Relaxed structures: Fm-3m TaN(100) on I4/mmm K2UO4(001)

2 cells of TaN(100) on 1 of K2UO4(001), with [010] along [010]; the film is strained by −1.7% and −1.7% in the plane and +1.1% along its normal. The learned potential PET-MAD placed the film on the substrate, for up to three pairs of terminations. DFT then relaxed up to 6 Å on each side of the interface, with the rest of the substrate held and the rest of the film rigid, and the same atoms of each slab alone.

The strained slab of Fm-3m TaN(100) alone (12 N and 12 Ta atoms), relaxed in r2SCAN+rVV10:
24
Lattice="4.3129 0 0 0 4.3129 0 0 0 25.6" pbc="T T F"
N 2.139 0.151 6.959
N 4.294 2.303 6.959
Ta 4.296 0.156 7.393
Ta 2.138 2.298 7.393
Ta 2.138 0.187 9.29
Ta 4.295 2.269 9.29
N 4.295 0.113 9.548
N 2.139 2.344 9.548
N 2.14 0.162 11.518
N 4.296 2.293 11.518
Ta 4.298 0.131 11.847
Ta 2.141 2.325 11.847
Ta 2.127 0.149 13.788
Ta 4.283 2.305 13.788
N 4.28 0.149 14.059
N 2.123 2.305 14.059
N 2.15 0.156 16.042
N 4.306 2.313 16.042
Ta 4.307 0.155 16.313
Ta 2.151 2.312 16.313
Ta 2.135 0.143 18.247
Ta 4.292 2.3 18.247
N 4.292 0.144 18.623
N 2.135 2.301 18.623
